Relaxed point defects in Ba2V2O7 (P-1)

Each is one defect in a periodic cell, named by the atoms that it adds and removes. Nearby atoms may have rearranged, and its site needn't be the most stable one. Unless it was free, the lattice is the bulk crystal's, which may come from another functional.

Bi in place of one V atom (Ba16BiO56V15, charge +4, atomic moments summing to 1.7 μB), loosely relaxed in HSE06:
88
Lattice="7.2898 -7.3438 -0.0011 7.382 7.3437 -0.0109 0.5724 2.1852 13.3829" pbc="T T T"
O 12.597 0.582 0.209
O 5.114 0.691 0.217
O 7.172 -2.207 0.531
O 10.419 2.414 0.622
O 7.21 5.219 0.646
V 8.409 -1.161 1.018
O 3.069 2.504 0.951
V 8.459 6.229 1.152
V 11.64 1.572 1.382
V 4.321 1.588 1.568
Ba 12.065 -2.046 1.834
Ba 4.873 -1.963 1.943
Ba 7.962 -4.549 2.019
O 9.383 -2.096 2.016
O 7.764 0.03 1.979
O 9.501 5.243 2.029
Ba 8.158 2.813 2.059
O 5.256 -4.667 2.214
O 0.511 0.029 2.222
O 5.418 2.602 2.345
O 11.014 0.548 2.559
O 3.784 0.451 2.68
O 2.671 2.986 3.941
O 6.76 4.729 3.928
O 6.844 -2.574 4.022
Ba 9.02 -0.878 4.341
O 9.781 3.393 4.468
Ba 9.22 6.236 4.493
O 7.721 1.66 4.56
O 4.517 -1.411 4.665
O 11.825 -1.32 4.652
Ba 12.354 1.686 4.735
Ba 5.138 1.356 4.804
O 7.697 -5.43 4.904
V 5.833 5.171 5.214
V 9.062 -4.566 5.294
V 5.872 -2.158 5.338
V 8.937 2.376 5.468
O 9.965 1.105 5.899
O 5.227 3.761 6.112
O 5.505 -3.505 6.244
O 9.137 -2.999 6.207
O 6.87 6.244 6.205
O 6.733 -0.868 6.301
O 2.809 1.871 6.434
O 8.366 3.177 7.008
O 10.031 5.516 7.011
O 12.533 0.932 7.33
Bi 3.542 3.724 7.41
O 5.199 1.127 7.6
V 6.159 6.935 7.735
V 6.227 -0.185 7.899
V 9.481 4.249 7.945
O 5.07 5.802 8.388
Ba 10.166 0.624 8.518
Ba 2.763 0.179 8.608
O 10.688 3.287 8.629
O 7.521 0.443 8.8
Ba 13.262 3.065 8.809
O 7.331 7.509 8.777
O 5.398 -1.249 8.861
O 9.221 -2.201 9.135
Ba 6.49 3.049 9.05
O 8.63 4.853 9.263
O 8.084 -2.533 9.388
O 3.48 2.615 9.754
O 4.261 1.773 10.615
O 11.58 1.525 10.668
O 9.767 -0.443 11.068
O 5.681 -2.985 11.247
O 14.691 2.237 11.158
O 5.906 4.395 11.242
O 9.897 6.962 11.226
Ba 7.028 -0.52 11.404
O 7.497 2.259 11.391
Ba 7.138 6.862 11.427
Ba 10.343 4.08 11.486
Ba 3.278 4.418 11.83
V 10.872 0.576 11.86
V 3.483 0.776 11.949
V 6.722 -3.925 12.187
V 6.816 3.473 12.328
O 12.008 -0.407 12.599
O 7.965 -2.87 12.655
O 4.743 0.022 12.664
O 8.02 4.522 12.846
O 10.029 1.636 13.027
O 2.582 1.754 13.092

Bi in place of one V atom (Ba16BiO56V15, charge +3, atomic moments summing to 0.8 μB), loosely relaxed in HSE06:
88
Lattice="7.2898 -7.3438 -0.0011 7.382 7.3437 -0.0109 0.5724 2.1852 13.3829" pbc="T T T"
O 5.144 0.643 0.225
O 12.549 0.575 0.251
O 7.204 -2.213 0.504
O 10.396 2.453 0.624
O 7.233 5.202 0.637
O 3.038 2.454 0.857
V 8.417 -1.165 1.032
V 8.484 6.209 1.144
V 11.603 1.605 1.4
V 4.304 1.588 1.514
Ba 12.095 -1.992 1.85
Ba 4.903 -1.922 1.918
Ba 7.969 -4.559 2.015
O 9.395 -2.103 2.03
O 7.742 0.007 2.001
O 9.509 5.224 2.044
Ba 8.129 2.795 2.062
O 5.239 -4.647 2.221
O 0.521 0.013 2.201
O 5.381 2.638 2.281
O 3.778 0.463 2.642
O 10.959 0.6 2.583
O 2.684 2.894 3.941
O 6.809 -2.545 3.98
O 6.735 4.717 3.95
Ba 9.009 -0.893 4.363
O 9.768 3.368 4.493
Ba 9.201 6.213 4.513
O 11.815 -1.268 4.639
O 7.694 1.651 4.583
O 4.502 -1.359 4.662
Ba 5.071 1.444 4.793
Ba 12.327 1.699 4.768
O 7.652 -5.436 4.855
V 5.801 5.198 5.23
V 9.042 -4.623 5.284
V 5.857 -2.128 5.31
V 8.915 2.354 5.495
O 9.943 1.086 5.934
O 5.172 3.841 6.134
O 5.486 -3.474 6.215
O 9.096 -3.036 6.151
O 6.857 6.268 6.214
O 6.756 -0.873 6.276
O 2.713 1.817 6.453
O 8.358 3.167 7.025
O 10.009 5.495 7.013
O 12.566 0.969 7.382
Bi 3.401 3.76 7.489
O 5.203 1.106 7.55
V 6.194 6.964 7.76
V 6.252 -0.181 7.87
V 9.487 4.226 7.963
O 5.121 5.837 8.441
Ba 2.81 0.156 8.607
Ba 10.195 0.558 8.586
O 10.725 3.302 8.627
Ba 5.997 -4.171 8.808
O 7.518 0.501 8.761
O 7.396 7.515 8.783
O 5.421 -1.233 8.854
O 9.454 -2.135 8.991
Ba 6.436 3.066 9.005
O 8.237 -2.517 9.311
O 8.632 4.817 9.288
O 3.465 2.553 9.803
O 4.312 1.698 10.596
O 11.59 1.565 10.718
O 9.772 -0.366 11.164
O 14.674 2.198 11.227
O 5.86 4.37 11.247
O 9.92 6.93 11.229
O 5.671 -3.008 11.27
Ba 7.075 -0.602 11.304
O 7.483 2.25 11.362
Ba 7.144 6.827 11.412
Ba 10.333 4.074 11.478
Ba 3.172 4.451 11.705
V 10.906 0.624 11.926
V 3.527 0.733 11.945
V 6.694 -3.953 12.228
V 6.799 3.449 12.309
O 12.054 -0.366 12.642
O 4.784 -0.034 12.646
O 7.935 -2.907 12.714
O 8 4.505 12.832
O 2.63 1.713 13.094
O 10.057 1.691 13.091

Bi in place of one V atom (Ba16BiO56V15, charge +2), loosely relaxed in HSE06:
88
Lattice="7.2898 -7.3438 -0.0011 7.382 7.3437 -0.0109 0.5724 2.1852 13.3829" pbc="T T T"
O 12.582 0.596 0.271
O 5.179 0.629 0.377
O 7.246 -2.263 0.587
O 7.286 5.148 0.626
O 10.368 2.408 0.653
O 3.019 2.46 0.785
V 8.486 -1.225 1.075
V 8.521 6.192 1.132
V 11.627 1.634 1.41
V 4.268 1.661 1.549
Ba 12.175 -1.877 1.783
Ba 4.913 -1.841 1.937
Ba 7.975 -4.545 2.024
O 7.848 0.018 1.977
O 9.458 -2.143 2.108
O 0.501 0.019 2.14
Ba 8.116 2.827 2.076
O 9.543 5.245 2.07
O 5.249 -4.592 2.216
O 5.294 2.76 2.323
O 11.019 0.622 2.603
O 3.668 0.654 2.752
O 6.844 -2.495 3.951
O 6.798 4.646 4.054
Ba 9.062 -0.807 4.428
O 9.682 3.563 4.45
O 11.914 -1.24 4.505
O 7.696 1.726 4.615
Ba 9.236 6.258 4.558
O 7.709 -5.438 4.657
O 4.551 -1.297 4.655
Ba 12.362 1.689 4.769
Ba 5.093 1.501 4.894
V 5.829 5.248 5.242
V 5.893 -2.105 5.283
O 9.799 -3.623 5.418
V 8.897 2.534 5.487
V 8.832 -4.993 5.792
O 10.013 1.353 5.875
O 2.604 1.082 5.957
O 5.492 -3.471 6.152
O 6.822 6.368 6.216
O 6.826 -0.901 6.266
O 5.12 3.988 6.271
O 10.018 -1.048 6.874
O 8.36 3.279 7.065
O 9.82 5.745 7.254
Bi 10.596 -2.817 7.379
O 12.555 1.02 7.427
O 8.324 -4.73 7.538
O 5.201 0.962 7.547
O 8.407 -3.305 7.788
V 6.166 7.003 7.802
V 6.315 -0.261 7.885
V 9.365 4.393 8.104
O 5.135 5.835 8.491
Ba 10.106 0.852 8.561
Ba 2.779 0.598 8.703
O 10.678 3.528 8.721
Ba 5.973 -4.112 8.814
O 7.523 0.491 8.8
O 7.367 7.503 8.829
O 5.605 -1.368 8.888
O 3.635 3.271 8.853
Ba 6.289 3.02 9.025
O 8.429 4.769 9.45
O 11.565 1.529 10.721
O 4.28 1.542 10.825
O 9.872 -0.587 11.035
O 14.757 2.202 11.236
O 9.981 6.804 11.215
O 5.718 -3.023 11.293
Ba 7.072 -0.562 11.377
O 7.454 2.179 11.441
O 5.816 4.299 11.353
Ba 7.228 6.719 11.393
Ba 10.347 4.043 11.499
Ba 3.145 4.077 11.592
V 10.926 0.474 11.857
V 3.624 0.558 12.016
V 6.742 -3.964 12.239
V 6.789 3.388 12.382
O 12.147 -0.378 12.605
O 7.983 -2.91 12.712
O 4.854 -0.245 12.796
O 8.008 4.444 12.861
O 10.071 1.51 13.056
O 2.69 1.648 13.117

Bi in place of one V atom (Ba16BiO56V15, charge +1, atomic moments summing to 0.8 μB), loosely relaxed in HSE06:
88
Lattice="7.2898 -7.3438 -0.0011 7.382 7.3437 -0.0109 0.5724 2.1852 13.3829" pbc="T T T"
O 5.212 0.6 0.275
O 12.551 0.603 0.251
O 7.264 -2.233 0.53
O 3.014 2.421 0.642
O 7.348 5.084 0.611
O 10.342 2.393 0.656
V 8.508 -1.21 1.017
V 8.575 6.133 1.12
V 4.27 1.646 1.411
V 11.613 1.626 1.401
Ba 4.93 -1.834 1.877
Ba 12.281 -1.846 1.872
Ba 8.023 -4.573 2.036
O 9.507 -2.15 1.998
O 7.879 -0.017 2.004
O 0.511 -0.025 2.07
Ba 8.094 2.785 2.066
O 9.566 5.197 2.116
O 5.234 -4.591 2.189
O 5.287 2.752 2.199
O 3.668 0.625 2.598
O 11.029 0.595 2.602
O 6.832 -2.528 3.928
O 6.719 4.682 4.044
Ba 9.06 -0.912 4.292
O 9.762 3.299 4.498
O 7.538 -5.598 4.583
O 7.633 1.651 4.636
Ba 9.224 6.154 4.622
O 9.765 -3.904 4.655
O 4.613 -1.203 4.651
O 11.818 -1.229 4.727
Ba 4.932 1.642 4.767
Ba 12.257 1.733 4.761
V 5.913 -2.081 5.268
V 5.799 5.213 5.332
V 8.812 -5.011 5.5
V 8.874 2.342 5.532
O 2.557 1.042 5.877
O 9.881 1.058 5.986
O 5.404 -3.408 6.13
O 6.994 -1.034 6.294
O 5.161 3.925 6.267
O 6.865 6.274 6.316
O 8.466 -4.21 7.04
O 8.376 3.256 7.01
O 9.925 5.657 7.238
Bi 10.254 -2.923 7.262
O 12.599 1.098 7.346
O 5.241 0.957 7.375
V 6.387 -0.199 7.804
V 6.23 7.108 7.804
V 9.407 4.321 8.073
Ba 2.828 0.626 8.578
O 5.165 6.101 8.616
Ba 6.102 -4.08 8.717
O 7.556 0.66 8.665
Ba 10.243 0.719 8.652
O 10.69 3.421 8.709
O 3.535 3.264 8.768
O 7.448 7.695 8.788
O 8.982 -1.778 8.875
O 5.677 -1.269 8.853
Ba 6.182 3.106 8.879
O 8.449 4.753 9.381
O 8.277 -2.562 9.661
O 11.64 1.554 10.734
O 4.322 1.492 10.778
O 9.99 6.78 11.141
O 5.721 -3.047 11.23
O 9.987 -0.539 11.178
O 7.429 -5.142 11.291
Ba 7.118 -0.556 11.296
O 7.457 2.208 11.326
O 5.787 4.327 11.27
Ba 7.234 6.748 11.333
Ba 3.067 4.002 11.466
Ba 10.364 4.055 11.467
V 11.028 0.55 11.936
V 3.658 0.503 11.955
V 6.73 -3.956 12.227
V 6.781 3.402 12.271
O 7.941 -2.901 12.749
O 4.874 -0.329 12.733
O 12.267 -0.242 12.723
O 7.998 4.446 12.791
O 10.08 1.618 13.041
O 2.751 1.568 13.102

Bi in place of one V atom (Ba16BiO56V15), loosely relaxed in HSE06:
88
Lattice="7.2898 -7.3438 -0.0011 7.382 7.3437 -0.0109 0.5724 2.1852 13.3829" pbc="T T T"
O 5.172 0.613 0.292
O 12.492 0.61 0.313
O 7.29 -2.277 0.585
O 10.289 2.422 0.642
O 7.355 5.061 0.602
O 2.978 2.43 0.672
V 8.511 -1.222 1.074
V 8.573 6.12 1.103
V 4.248 1.666 1.433
V 11.549 1.671 1.427
Ba 4.967 -1.791 1.915
Ba 12.31 -1.796 1.89
O 0.494 -0.019 2.02
O 7.833 -0.023 2.01
Ba 8.011 -4.566 2.08
O 9.529 -2.13 2.061
Ba 8.066 2.782 2.093
O 9.578 5.219 2.111
O 5.186 -4.556 2.209
O 5.267 2.783 2.202
O 3.66 0.652 2.629
O 10.946 0.666 2.627
O 6.774 -2.599 3.996
O 6.808 4.717 4.038
O 9.652 -4.024 4.456
Ba 9.154 -1.02 4.488
O 9.673 3.379 4.454
O 7.573 -5.771 4.568
O 11.935 -1.15 4.597
O 7.611 1.628 4.645
Ba 9.22 6.211 4.602
O 4.618 -1.139 4.672
Ba 4.907 1.748 4.801
Ba 12.273 1.721 4.785
V 5.852 -2.093 5.314
V 5.856 5.265 5.314
V 8.779 -5.023 5.462
V 8.842 2.388 5.501
O 9.927 1.179 5.935
O 2.558 1.122 5.987
O 5.241 -3.387 6.156
O 5.243 3.984 6.195
O 6.946 -1.117 6.39
O 6.932 6.287 6.356
O 8.159 -4.116 6.902
O 10.028 -1.439 6.972
O 8.331 3.245 7.022
O 9.956 5.576 7.181
O 5.37 1.053 7.367
O 12.696 1.098 7.399
V 6.404 -0.187 7.849
V 6.438 7.181 7.856
Bi 9.447 -2.969 8.033
V 9.386 4.289 8.059
Ba 3.034 0.418 8.609
Ba 10.333 0.632 8.57
O 7.643 0.531 8.725
O 10.641 3.383 8.738
O 7.701 7.87 8.716
Ba 5.984 -4.01 8.801
Ba 6.107 3.271 8.794
O 5.514 -1.14 8.889
O 3.441 3.135 8.874
O 5.569 6.21 8.896
O 8.449 4.8 9.358
O 8.25 -2.602 9.565
O 4.352 1.448 10.806
O 11.627 1.545 10.763
O 10.021 -0.604 11.133
O 10.048 6.713 11.186
O 5.645 -3.046 11.301
Ba 7.168 -0.612 11.271
O 7.435 2.212 11.333
O 5.716 4.302 11.266
Ba 7.219 6.751 11.266
O 14.725 2.174 11.377
Ba 10.269 3.975 11.49
Ba 2.949 3.932 11.553
V 11.02 0.508 11.933
V 3.701 0.462 11.988
V 6.662 -3.956 12.29
V 6.727 3.398 12.263
O 12.272 -0.249 12.727
O 7.885 -2.906 12.799
O 4.938 -0.315 12.785
O 7.933 4.461 12.773
O 10.056 1.559 13.046
O 2.756 1.548 13.089

Bi in place of one V atom (Ba16BiO56V15, charge -1, atomic moments summing to 0.9 μB), relaxed in HSE06:
88
Lattice="7.2898 -7.3438 -0.0011 7.382 7.3437 -0.0109 0.5724 2.1852 13.3829" pbc="T T T"
O 5.186 0.6 0.31
O 12.466 0.623 0.315
O 7.306 -2.272 0.604
O 2.981 2.43 0.613
O 7.377 5.025 0.578
O 10.257 2.419 0.668
V 8.523 -1.217 1.106
V 8.582 6.11 1.06
V 4.234 1.679 1.406
V 11.537 1.686 1.44
Ba 4.975 -1.774 1.916
Ba 12.337 -1.764 1.886
O 0.458 -0.015 1.91
O 7.833 -0.018 2.034
Ba 8.029 -4.577 2.057
O 9.545 -2.124 2.09
Ba 8.045 2.785 2.114
O 9.583 5.251 2.111
O 5.181 -4.536 2.201
O 5.242 2.803 2.188
O 3.616 0.685 2.604
O 10.965 0.682 2.654
O 6.701 -2.65 3.998
O 6.822 4.744 4.026
O 7.582 -5.925 4.431
O 9.62 3.41 4.432
O 9.554 -4.015 4.471
O 4.624 -1.065 4.643
Ba 9.182 -1.057 4.568
O 11.95 -1.142 4.583
Ba 9.224 6.215 4.613
O 7.582 1.635 4.674
Ba 12.316 1.741 4.804
Ba 4.837 1.778 4.794
V 5.804 -2.078 5.306
V 5.869 5.281 5.31
V 8.676 -5.096 5.419
V 8.831 2.402 5.499
O 9.944 1.217 5.911
O 2.519 1.113 6.003
O 5.093 -3.324 6.14
O 5.263 3.991 6.178
O 6.938 -1.149 6.383
O 6.929 6.299 6.364
O 7.869 -4.303 6.746
O 10.072 -1.35 7.011
O 8.339 3.25 7.029
O 9.93 5.594 7.206
O 5.374 1.038 7.32
O 12.698 1.103 7.429
V 6.41 -0.189 7.829
Bi 9.471 -3.096 7.871
V 6.449 7.191 7.877
V 9.383 4.293 8.079
Ba 3.054 0.453 8.612
Ba 10.321 0.597 8.582
O 7.625 0.56 8.71
O 7.717 7.864 8.74
Ba 6.021 -3.967 8.773
Ba 6.097 3.255 8.792
O 10.648 3.404 8.752
O 5.515 -1.127 8.88
O 5.599 6.215 8.924
O 3.511 3.113 8.971
O 8.44 4.78 9.386
O 8.305 -2.609 9.479
O 4.471 1.343 10.817
O 11.614 1.544 10.785
Ba 7.173 -0.643 11.228
O 10.009 -0.597 11.179
O 10.073 6.683 11.177
O 5.635 -3.058 11.291
O 5.718 4.279 11.274
Ba 7.228 6.729 11.262
O 7.46 2.198 11.355
O 14.717 2.158 11.398
Ba 2.901 3.931 11.453
Ba 10.266 3.955 11.495
V 3.747 0.409 11.989
V 11.022 0.511 11.962
V 6.646 -3.961 12.292
V 6.732 3.382 12.271
O 12.29 -0.242 12.741
O 7.865 -2.903 12.788
O 4.947 -0.39 12.825
O 7.932 4.453 12.783
O 2.784 1.521 13.054
O 10.073 1.567 13.084

Bi in place of one V atom (Ba16BiO56V15, charge -2), loosely relaxed in HSE06:
88
Lattice="7.2898 -7.3438 -0.0011 7.382 7.3437 -0.0109 0.5724 2.1852 13.3829" pbc="T T T"
O 5.222 0.604 0.34
O 12.455 0.652 0.312
O 7.343 -2.244 0.64
O 3.018 2.457 0.56
O 7.421 4.98 0.55
O 10.252 2.432 0.715
V 8.602 6.108 0.998
V 8.562 -1.196 1.156
V 4.247 1.714 1.391
V 11.56 1.717 1.465
O 0.412 0.013 1.716
Ba 4.986 -1.749 1.91
Ba 12.394 -1.704 1.884
Ba 8.067 -4.578 2.011
O 9.59 -2.105 2.131
O 7.867 0.002 2.079
O 9.594 5.322 2.12
O 5.214 -4.495 2.19
O 5.239 2.844 2.194
Ba 8.049 2.795 2.154
O 3.584 0.743 2.58
O 11.037 0.71 2.693
O 6.602 -2.674 3.997
O 6.878 4.819 4.011
O 7.654 -6.119 4.197
O 9.604 3.393 4.424
O 9.384 -3.991 4.48
O 11.97 -1.146 4.582
O 4.649 -0.94 4.614
Ba 9.248 -1.153 4.699
O 7.548 1.657 4.723
Ba 9.269 6.186 4.664
Ba 4.73 1.83 4.809
Ba 12.433 1.783 4.875
V 8.51 -5.186 5.336
V 5.748 -2.037 5.296
V 5.914 5.314 5.306
V 8.835 2.389 5.514
O 9.948 1.198 5.918
O 2.409 1.116 6.047
O 4.903 -3.209 6.107
O 5.339 3.998 6.15
O 7.33 -4.603 6.391
O 6.929 -1.195 6.405
O 6.931 6.356 6.376
O 8.368 3.269 7.036
O 10.165 -1.479 7.129
O 5.349 1.023 7.287
O 9.927 5.622 7.271
O 12.626 1.073 7.511
Bi 9.394 -3.235 7.816
V 6.386 -0.194 7.819
V 6.451 7.216 7.911
V 9.399 4.294 8.116
Ba 3.044 0.522 8.61
Ba 10.286 0.484 8.603
Ba 6.026 -3.942 8.73
O 7.594 0.574 8.694
Ba 6.085 3.27 8.786
O 10.668 3.406 8.777
O 7.707 7.93 8.765
O 5.495 -1.122 8.879
O 3.568 3.206 8.996
O 5.679 6.193 8.969
O 8.451 4.752 9.431
O 8.317 -2.579 9.496
O 4.552 1.288 10.795
O 11.604 1.537 10.8
Ba 7.183 -0.668 11.199
O 10.012 -0.595 11.244
O 10.101 6.671 11.155
O 5.638 -3.083 11.269
O 5.749 4.263 11.296
Ba 7.255 6.709 11.266
O 14.73 2.135 11.434
O 7.502 2.18 11.387
Ba 2.891 3.962 11.382
Ba 10.291 3.945 11.517
V 3.79 0.385 11.964
V 11.04 0.518 11.997
V 6.652 -3.962 12.29
V 6.765 3.368 12.288
O 7.857 -2.885 12.774
O 4.962 -0.426 12.83
O 12.329 -0.224 12.756
O 7.961 4.442 12.801
O 2.824 1.51 13.004
O 10.112 1.584 13.128
